Relaxed structures from a DFT study of one added water molecule (whole or as two hydroxyls) in amorphous In-Zn oxide (In:Zn = 2:1)

They can include metastable forms and reference structures, such as a clean host or a free molecule. Learned potentials proposed many of the starting structures, and made any amorphous part.

A periodic cell (H2In48O97Zn24), relaxed in r2SCAN:
171
Lattice="13.0018 0 0 0 13.0018 0 0 0 13.0018" pbc="T T T"
O 6.775 12.944 0.015
O 3.936 4.033 0.077
O 6.812 5.281 0.154
In 8.872 4.761 0.275
O 4.637 7.399 0.357
Zn 2.668 2.716 0.648
Zn 12.562 3.889 0.685
O 7.756 2.897 0.93
O 2.191 6.173 1.023
In 5.689 3.452 1.122
O 8.62 9.058 1.092
Zn 0.288 6.684 1.222
O 4.371 1.675 1.325
O 9.741 12.226 1.259
Zn 6.014 6.488 1.421
In 2.886 8.217 1.436
O 10.956 3.131 1.593
H 7.994 8.548 1.654
O 11.8 10.393 1.701
O 0.002 0.683 1.795
In 10.746 1.093 1.76
In 7.735 12.539 1.849
O 4.747 9.525 1.961
Zn 9.77 10.279 2.045
Zn 4.568 11.432 2.078
O 12.805 5.138 2.17
O 9.321 5.195 2.284
O 4.97 5.048 2.51
O 0.926 8.111 2.504
O 2.972 12.359 2.514
O 2.233 3.064 2.634
In 2.861 5.154 2.704
O 7.04 7.536 2.7
O 8.736 1.156 2.808
Zn 12.448 12.099 2.84
In 8.418 3.266 3.017
O 6 12.384 3.042
In 3.371 1.321 3.217
Zn 0.561 1.95 3.183
O 3.513 7.299 3.202
O 6.369 2.964 3.261
In 11.179 4.527 3.283
In 12.24 9.061 3.254
O 10.191 8.761 3.497
O 8.537 11.198 3.49
In 8.87 6.877 3.63
In 5.298 8.327 3.661
O 11.278 0.424 3.807
O 0.268 10.829 4
Zn 6.121 1.264 4.07
In 2.221 11.645 4.301
O 12.679 3.227 4.396
In 5.854 4.707 4.417
O 1.585 0.753 4.454
O 9.909 3.212 4.496
O 7.877 5.041 4.483
In 1.912 7.856 4.483
O 2.972 9.708 4.454
In 9.333 12.903 4.465
O 2.31 5.603 4.754
O 10.55 5.987 4.775
O 4.439 1.679 4.914
Zn 9.401 9.899 5.038
In 6.484 11.438 4.993
O 5.495 6.773 5.141
O 12.902 8.284 5.128
O 7.346 0.451 5.277
O 5.771 9.421 5.412
O 8.544 8.084 5.471
In 0.875 4.412 5.608
O 4.463 11.903 5.633
In 11.355 2.171 5.692
O 10.996 10.88 5.865
Zn 11.552 7.115 6.012
In 9.223 4.61 6.079
In 12.98 10.269 6.102
O 8.173 10.998 6.143
O 9.864 0.854 6.249
H 9.193 7.836 6.178
O 5.065 4.337 6.288
In 3.903 6.102 6.416
In 3.82 9.989 6.353
O 1.623 11.592 6.405
Zn 4.444 0.66 6.548
O 2.779 7.932 6.483
In 1.451 0.763 6.564
In 6.733 7.767 6.599
O 1.694 2.904 6.653
O 0.031 5.922 6.787
O 11.015 3.837 6.997
O 12.431 0.909 7.204
In 7.928 1.091 7.207
O 7.992 6.016 7.221
O 8.063 3.208 7.405
In 10.864 12.324 7.355
O 10.484 7.722 7.509
O 5.944 0.553 7.833
O 0.25 9.128 7.79
In 1.244 7.305 7.894
O 2.985 0.996 8.01
In 6.363 4.693 7.951
O 5.304 6.763 8.036
Zn 8.03 10.803 8.017
O 2.683 5.531 8.099
O 7.666 8.795 8.206
O 4.525 10.277 8.259
O 9.005 12.54 8.322
In 2.695 3.375 8.411
In 12.068 4.96 8.453
O 4.847 3.477 8.934
In 8.892 6.959 8.944
O 11.565 11.118 8.892
Zn 5.312 11.932 8.853
Zn 12.52 1.847 9.026
In 11.57 8.867 9.006
O 0.437 3.573 9.201
In 9.024 3.553 9.476
O 10.27 5.282 9.483
O 2.383 8.113 9.484
In 5.755 1.753 9.591
In 3.85 6.643 9.631
O 12.736 6.764 9.574
O 6.925 11.152 9.619
O 10.686 2.082 9.683
O 7.462 4.904 9.718
Zn 3.293 9.814 9.67
Zn 9.48 0.561 9.839
O 7.812 1.788 9.819
In 6.451 9.086 9.893
In 2.598 0.602 10.114
In 0.17 11.429 10.126
O 0.449 0.554 10.217
O 10.196 8.027 10.324
O 2.294 11.351 10.261
O 4.678 0.103 10.378
O 2.72 2.761 10.449
O 7.579 7.482 10.687
O 12.912 9.405 10.7
O 4.617 8.814 10.785
O 4.845 5.565 10.999
Zn 4.346 3.673 11.134
Zn 1.083 4.038 11.091
O 2.097 5.819 11.15
In 11.227 6.283 11.246
In 1.12 7.684 11.164
Zn 6.733 5.823 11.266
Zn 7.426 11.668 11.485
O 8.868 12.954 11.507
Zn 11.056 2.689 11.596
O 9.213 3.365 11.709
O 5.728 2.267 11.765
O 12.088 4.399 11.8
O 7.096 9.831 11.961
In 7.822 1.766 12.114
In 8.944 8.536 12.068
O 10.333 10.219 12.111
O 2.541 0.368 12.337
In 2.36 11.194 12.43
O 0.251 11.602 12.36
Zn 10.343 12.113 12.418
In 4.737 0.442 12.605
O 11.287 0.966 12.551
Zn 3.53 5.886 12.563
O 9.656 6.53 12.567
O 12.537 7.51 12.647
In 0.391 0.749 12.66
In 12.234 9.684 12.742
O 0.949 2.803 12.808
O 2.026 9.143 12.758
In 5.264 9.327 12.797
O 4.38 11.306 12.988

A periodic cell (H2In48O97Zn24), relaxed in HSE06:
171
Lattice="13.0018 0 0 0 13.0018 0 0 0 13.0018" pbc="T T T"
O 4.362 11.313 0.004
O 6.758 12.95 0.026
O 3.948 4.036 0.086
O 6.811 5.291 0.133
In 8.849 4.781 0.267
O 4.64 7.415 0.357
Zn 2.656 2.748 0.672
Zn 12.549 3.885 0.686
O 7.718 2.907 0.923
In 5.675 3.447 1.146
O 2.208 6.171 1.059
O 8.651 9.028 1.083
Zn 0.304 6.695 1.231
O 9.727 12.219 1.25
O 4.358 1.676 1.337
Zn 6.017 6.485 1.404
In 2.898 8.214 1.445
O 10.973 3.102 1.624
H 8.02 8.524 1.635
In 10.756 1.075 1.739
O 11.803 10.361 1.682
O 0.025 0.672 1.785
In 7.739 12.544 1.844
O 4.749 9.52 1.968
Zn 9.771 10.268 2.048
Zn 4.558 11.428 2.104
O 12.757 5.154 2.153
O 9.313 5.172 2.276
O 4.976 5.048 2.526
O 0.941 8.12 2.513
O 2.986 12.366 2.582
O 2.231 3.08 2.653
In 2.882 5.163 2.726
O 7.062 7.521 2.688
O 8.736 1.165 2.776
Zn 12.435 12.068 2.792
In 8.43 3.261 2.999
O 6.028 12.363 3.042
In 3.348 1.333 3.232
Zn 0.528 1.936 3.208
O 3.525 7.326 3.222
O 6.393 2.978 3.277
In 11.172 4.517 3.285
In 12.249 9.055 3.251
O 10.209 8.748 3.502
O 8.572 11.211 3.496
In 8.886 6.874 3.63
In 5.335 8.307 3.643
O 11.271 0.388 3.741
O 0.244 10.823 3.994
Zn 6.124 1.262 4.063
In 2.168 11.663 4.326
O 12.664 3.235 4.435
In 5.885 4.72 4.417
In 9.347 12.932 4.428
O 1.579 0.778 4.475
O 9.896 3.217 4.504
O 7.892 5.065 4.487
In 1.921 7.87 4.491
O 2.916 9.74 4.512
O 2.31 5.602 4.749
O 10.551 5.98 4.765
O 4.444 1.657 4.903
Zn 9.402 9.911 5.04
In 6.498 11.446 4.993
O 5.512 6.775 5.144
O 12.912 8.281 5.12
O 7.37 0.455 5.258
O 5.784 9.411 5.377
O 8.549 8.078 5.47
In 0.892 4.416 5.611
O 4.507 11.89 5.664
In 11.33 2.229 5.751
O 11 10.871 5.895
Zn 11.562 7.105 6.008
In 9.207 4.624 6.079
In 12.973 10.258 6.101
O 8.15 10.983 6.149
O 9.881 0.846 6.218
H 9.198 7.836 6.172
O 5.089 4.351 6.274
In 3.875 9.974 6.33
In 3.918 6.097 6.41
O 1.542 11.645 6.399
O 2.792 7.905 6.479
Zn 4.447 0.654 6.552
In 1.419 0.786 6.576
In 6.745 7.754 6.598
O 1.688 2.918 6.67
O 0.038 5.908 6.797
O 10.978 3.878 7.019
O 12.406 0.945 7.215
In 7.936 1.094 7.175
O 7.997 6.015 7.239
In 10.871 12.331 7.349
O 8.067 3.197 7.407
O 10.497 7.724 7.513
O 5.966 0.557 7.833
O 0.253 9.101 7.772
In 1.254 7.297 7.884
O 2.967 0.995 8.002
In 6.362 4.684 7.95
O 5.3 6.741 8.028
Zn 8.027 10.807 8.019
O 2.691 5.514 8.086
O 7.645 8.785 8.207
O 4.511 10.284 8.238
O 9.014 12.566 8.301
In 2.7 3.366 8.412
In 12.06 4.973 8.466
O 4.847 3.457 8.915
In 8.916 6.979 8.933
O 11.594 11.119 8.873
Zn 5.318 11.926 8.852
In 11.592 8.863 9.004
Zn 12.505 1.851 9.055
O 0.413 3.583 9.207
In 9.015 3.564 9.492
O 10.262 5.29 9.494
O 2.395 8.083 9.482
In 5.752 1.746 9.584
In 3.839 6.606 9.605
O 12.74 6.762 9.576
Zn 3.297 9.798 9.648
O 6.93 11.142 9.625
O 10.662 2.094 9.693
O 7.44 4.879 9.714
Zn 9.435 0.581 9.838
O 7.793 1.815 9.851
In 6.47 9.085 9.913
In 2.598 0.6 10.107
In 0.177 11.43 10.123
O 0.458 0.545 10.213
O 2.291 11.34 10.248
O 10.215 8.03 10.318
O 4.669 0.105 10.367
O 2.717 2.757 10.432
O 7.605 7.485 10.674
O 12.927 9.407 10.691
O 4.636 8.852 10.786
O 4.828 5.565 10.986
Zn 4.34 3.665 11.141
Zn 1.068 4.041 11.091
O 2.088 5.826 11.168
Zn 6.72 5.832 11.243
In 11.231 6.285 11.25
In 1.125 7.685 11.16
Zn 7.411 11.667 11.501
O 8.846 12.97 11.515
Zn 11.033 2.688 11.607
O 9.196 3.369 11.732
O 5.702 2.244 11.755
O 12.074 4.402 11.807
O 7.093 9.822 11.982
In 7.792 1.778 12.116
In 8.957 8.53 12.061
O 10.334 10.216 12.094
O 2.541 0.348 12.32
O 0.263 11.59 12.35
In 2.365 11.178 12.398
Zn 10.319 12.113 12.411
In 4.722 0.445 12.612
O 11.305 0.959 12.553
Zn 3.53 5.89 12.568
O 9.662 6.529 12.559
O 12.552 7.521 12.641
In 0.404 0.741 12.664
In 12.224 9.682 12.718
O 0.946 2.795 12.808
O 2.067 9.134 12.755
In 5.247 9.344 12.796

A periodic cell (H2In48O97Zn24), relaxed in r2SCAN:
171
Lattice="13.0018 0 0 0 13.0018 0 0 0 13.0018" pbc="T T T"
O 3.929 4.038 0.122
O 6.795 5.34 0.119
O 6.821 12.904 0.086
In 8.828 4.798 0.25
O 4.597 7.433 0.33
Zn 2.667 2.716 0.7
Zn 12.617 3.917 0.715
H 7.605 9.938 0.655
O 7.724 2.955 0.938
O 2.198 6.208 1.04
In 5.675 3.482 1.173
Zn 0.288 6.703 1.267
O 4.371 1.687 1.368
Zn 6.015 6.558 1.379
O 9.832 12.195 1.379
In 2.881 8.26 1.451
O 11.029 3.143 1.616
O 7.906 10.064 1.689
Zn 9.98 10.173 1.702
O 12.054 10.528 1.704
O 0.046 0.742 1.809
In 10.785 1.118 1.791
O 4.699 9.553 1.926
In 7.795 12.372 1.972
Zn 4.589 11.453 2.121
O 12.867 5.142 2.21
O 9.358 5.191 2.228
H 7.574 9.233 2.152
O 4.992 5.12 2.516
O 0.959 8.134 2.53
O 7.054 7.684 2.564
O 2.995 12.378 2.572
O 8.752 1.197 2.743
O 2.254 3.101 2.674
In 2.872 5.2 2.732
O 10.36 8.488 2.661
Zn 12.522 12.171 2.883
In 8.417 3.308 3.01
O 6.006 12.431 3.088
Zn 0.554 1.999 3.236
O 3.535 7.342 3.222
In 12.257 9.096 3.232
In 3.374 1.347 3.273
O 6.359 3.013 3.292
In 11.21 4.534 3.289
In 8.978 6.981 3.436
In 5.316 8.378 3.621
O 11.357 0.55 3.866
O 8.562 11.383 3.85
Zn 6.111 1.306 4.087
O 0.268 10.871 4.067
In 5.886 4.79 4.424
O 7.908 5.104 4.409
In 2.241 11.675 4.367
In 9.374 0.156 4.495
O 1.588 0.787 4.481
O 9.908 3.202 4.509
O 12.703 3.291 4.456
In 1.913 7.89 4.502
O 2.983 9.737 4.485
O 10.577 6 4.718
O 2.347 5.672 4.776
O 4.442 1.691 4.982
O 8.732 8.309 5.032
O 12.854 8.335 5.129
In 6.562 11.538 5.053
O 5.599 6.869 5.158
O 7.367 0.6 5.333
O 5.847 9.493 5.328
Zn 9.305 10.101 5.286
In 0.931 4.481 5.64
O 4.49 11.918 5.695
In 11.396 2.24 5.766
In 9.237 4.662 6.021
Zn 11.453 7.166 5.982
O 10.983 10.903 5.977
In 12.982 10.314 6.125
O 5.106 4.467 6.319
In 7.16 7.881 6.258
In 3.947 9.972 6.335
O 9.893 0.925 6.359
O 8.032 11.07 6.434
In 4.03 6.266 6.49
O 2.807 7.994 6.505
O 1.607 11.659 6.453
Zn 4.481 0.654 6.614
In 1.459 0.802 6.594
O 1.697 2.932 6.672
O 0.041 5.984 6.786
O 10.989 3.909 7.027
O 8.012 6.056 7.136
O 12.445 0.95 7.262
In 7.939 1.103 7.289
In 10.855 12.371 7.438
O 8.072 3.24 7.464
O 10.627 7.623 7.631
O 0.317 9.215 7.83
O 5.976 0.488 7.927
In 1.245 7.353 7.875
O 3.014 1.041 8.038
In 6.416 4.744 7.963
O 2.699 5.535 8.05
O 7.756 8.747 8.088
O 5.29 6.919 8.246
O 4.612 10.193 8.291
Zn 8.037 10.815 8.269
In 2.761 3.378 8.39
In 12.059 5.05 8.451
O 9.01 12.576 8.451
O 4.912 3.487 8.926
In 8.924 6.972 8.88
In 11.623 8.883 9.012
O 11.527 11.141 8.978
Zn 5.391 11.869 8.982
Zn 12.546 1.913 9.061
O 0.432 3.647 9.212
In 6.133 8.769 9.406
In 9.042 3.575 9.507
O 10.288 5.309 9.549
O 2.376 8.105 9.504
In 5.774 1.756 9.635
O 12.756 6.808 9.619
O 10.711 2.122 9.739
O 7.541 5.025 9.698
In 3.726 6.509 9.685
Zn 3.253 9.821 9.665
O 6.872 10.884 9.827
Zn 9.533 0.605 9.945
O 7.831 1.807 9.912
In 2.629 0.631 10.135
In 0.186 11.47 10.122
O 0.48 0.599 10.227
O 10.199 8.075 10.302
O 2.303 11.374 10.256
O 4.705 0.091 10.422
O 2.752 2.792 10.437
O 7.468 7.594 10.596
O 12.886 9.441 10.738
O 4.597 8.893 10.797
O 4.846 5.532 11.036
Zn 1.081 4.044 11.085
Zn 4.36 3.649 11.199
O 2.106 5.824 11.161
Zn 6.72 5.896 11.237
In 1.107 7.692 11.171
In 11.226 6.312 11.282
Zn 7.399 11.601 11.563
O 8.893 12.858 11.552
Zn 11.064 2.733 11.653
O 9.208 3.367 11.747
O 5.735 2.248 11.81
O 12.082 4.44 11.854
In 8.907 8.51 11.878
In 7.835 1.726 12.194
O 0.235 11.657 12.322
O 2.558 0.393 12.356
O 7.263 9.799 12.416
In 2.365 11.236 12.435
O 9.577 6.615 12.545
Zn 10.36 12.101 12.517
O 11.281 0.978 12.579
Zn 3.533 5.885 12.603
O 10.258 10.056 12.583
In 4.772 0.442 12.666
In 0.397 0.785 12.668
O 12.552 7.494 12.663
In 5.233 9.338 12.728
O 0.977 2.832 12.796
O 1.918 9.207 12.803
In 12.374 9.68 12.808
O 4.388 11.321 12.984

A periodic cell (H2In48O97Zn24), relaxed in HSE06:
171
Lattice="13.0018 0 0 0 13.0018 0 0 0 13.0018" pbc="T T T"
O 3.938 4.033 0.144
O 6.8 5.36 0.098
O 6.809 12.909 0.093
In 8.807 4.821 0.246
O 4.601 7.448 0.329
Zn 2.65 2.735 0.726
Zn 12.607 3.914 0.714
H 7.612 9.928 0.657
O 7.681 2.969 0.937
O 2.218 6.205 1.073
In 5.653 3.467 1.215
Zn 0.307 6.713 1.272
O 4.357 1.678 1.385
Zn 6.017 6.554 1.365
O 9.827 12.189 1.378
In 2.896 8.256 1.458
O 11.048 3.119 1.648
O 7.918 10.052 1.681
Zn 9.991 10.156 1.685
O 12.06 10.496 1.676
O 0.063 0.729 1.798
In 10.791 1.107 1.775
O 4.7 9.552 1.934
In 7.799 12.373 1.969
H 7.591 9.232 2.147
Zn 4.575 11.452 2.149
O 9.353 5.174 2.22
O 12.826 5.157 2.192
O 4.992 5.117 2.538
O 0.985 8.14 2.536
O 7.068 7.667 2.561
O 3 12.381 2.64
O 8.754 1.206 2.716
O 2.248 3.107 2.692
O 10.381 8.481 2.669
In 2.882 5.203 2.753
Zn 12.501 12.146 2.845
In 8.424 3.307 2.998
O 6.025 12.422 3.086
O 3.553 7.367 3.24
In 12.278 9.085 3.217
In 3.347 1.353 3.293
Zn 0.516 1.978 3.263
O 6.38 3.031 3.315
In 11.208 4.527 3.29
In 8.998 6.98 3.432
In 5.349 8.361 3.605
O 11.348 0.525 3.81
O 8.57 11.403 3.847
Zn 6.111 1.307 4.083
O 0.238 10.863 4.059
In 5.912 4.814 4.428
O 7.922 5.128 4.407
In 2.183 11.685 4.391
In 9.383 0.178 4.463
O 1.577 0.806 4.505
O 9.895 3.211 4.514
O 12.687 3.295 4.494
In 1.927 7.891 4.51
O 2.925 9.764 4.55
O 10.582 5.995 4.711
O 2.316 5.676 4.751
O 4.442 1.673 4.973
O 8.743 8.311 5.018
In 6.577 11.547 5.045
O 12.865 8.329 5.113
O 5.62 6.882 5.176
O 7.385 0.605 5.317
O 5.861 9.494 5.285
Zn 9.305 10.117 5.279
In 0.944 4.48 5.649
O 4.536 11.904 5.73
In 11.366 2.291 5.813
In 9.233 4.686 6.013
Zn 11.476 7.155 5.98
O 10.988 10.898 5.999
In 12.971 10.297 6.119
In 7.189 7.883 6.242
O 9.905 0.917 6.325
O 5.133 4.493 6.312
In 3.999 9.959 6.313
O 8.019 11.06 6.428
O 1.526 11.702 6.448
In 4.073 6.283 6.527
O 2.826 7.965 6.504
Zn 4.486 0.647 6.619
In 1.428 0.824 6.607
O 1.7 2.946 6.691
O 0.056 5.969 6.806
O 10.958 3.951 7.04
O 8.015 6.053 7.143
O 12.422 0.989 7.27
In 7.948 1.103 7.258
In 10.869 12.381 7.427
O 8.08 3.224 7.474
O 10.639 7.615 7.633
O 0.314 9.178 7.803
O 6.001 0.493 7.929
In 1.264 7.342 7.869
O 2.999 1.034 8.028
In 6.436 4.711 7.958
O 2.718 5.517 8.049
O 7.741 8.735 8.074
O 5.275 6.917 8.281
O 4.616 10.178 8.274
Zn 8.043 10.823 8.261
In 2.798 3.366 8.378
O 9.027 12.602 8.426
In 12.046 5.065 8.466
O 4.929 3.454 8.895
In 8.936 6.984 8.868
O 11.561 11.141 8.949
In 11.64 8.872 9.007
Zn 5.394 11.861 8.975
Zn 12.53 1.921 9.087
O 0.393 3.66 9.225
In 6.135 8.764 9.402
In 9.036 3.582 9.53
O 2.381 8.081 9.506
In 5.776 1.739 9.635
O 10.276 5.32 9.56
O 12.752 6.81 9.63
Zn 3.257 9.804 9.645
O 7.529 5.005 9.69
In 3.71 6.479 9.688
O 10.687 2.133 9.752
O 6.884 10.883 9.816
Zn 9.489 0.621 9.946
O 7.815 1.83 9.955
In 2.628 0.63 10.127
In 0.191 11.475 10.115
O 0.489 0.592 10.219
O 2.298 11.362 10.238
O 10.203 8.087 10.291
O 4.693 0.085 10.407
O 2.755 2.79 10.411
O 7.481 7.593 10.571
O 12.896 9.444 10.727
O 4.621 8.936 10.799
O 4.828 5.513 11.031
Zn 1.066 4.05 11.079
Zn 4.351 3.631 11.222
O 2.101 5.834 11.179
Zn 6.703 5.9 11.211
In 1.107 7.695 11.168
In 11.225 6.318 11.286
Zn 7.394 11.595 11.567
O 8.876 12.871 11.561
Zn 11.044 2.736 11.665
O 5.705 2.219 11.802
O 9.192 3.372 11.777
O 12.064 4.449 11.864
In 8.903 8.507 11.857
In 7.803 1.738 12.204
O 2.557 0.373 12.338
O 0.247 11.648 12.306
O 7.259 9.786 12.421
In 2.368 11.218 12.398
O 9.577 6.626 12.537
Zn 10.341 12.107 12.517
O 11.298 0.973 12.584
Zn 3.536 5.882 12.615
O 10.252 10.051 12.565
In 4.757 0.438 12.674
In 0.408 0.774 12.673
O 12.562 7.507 12.657
In 5.224 9.354 12.734
O 0.972 2.823 12.789
O 1.957 9.195 12.794
In 12.359 9.68 12.777
O 4.37 11.326 13
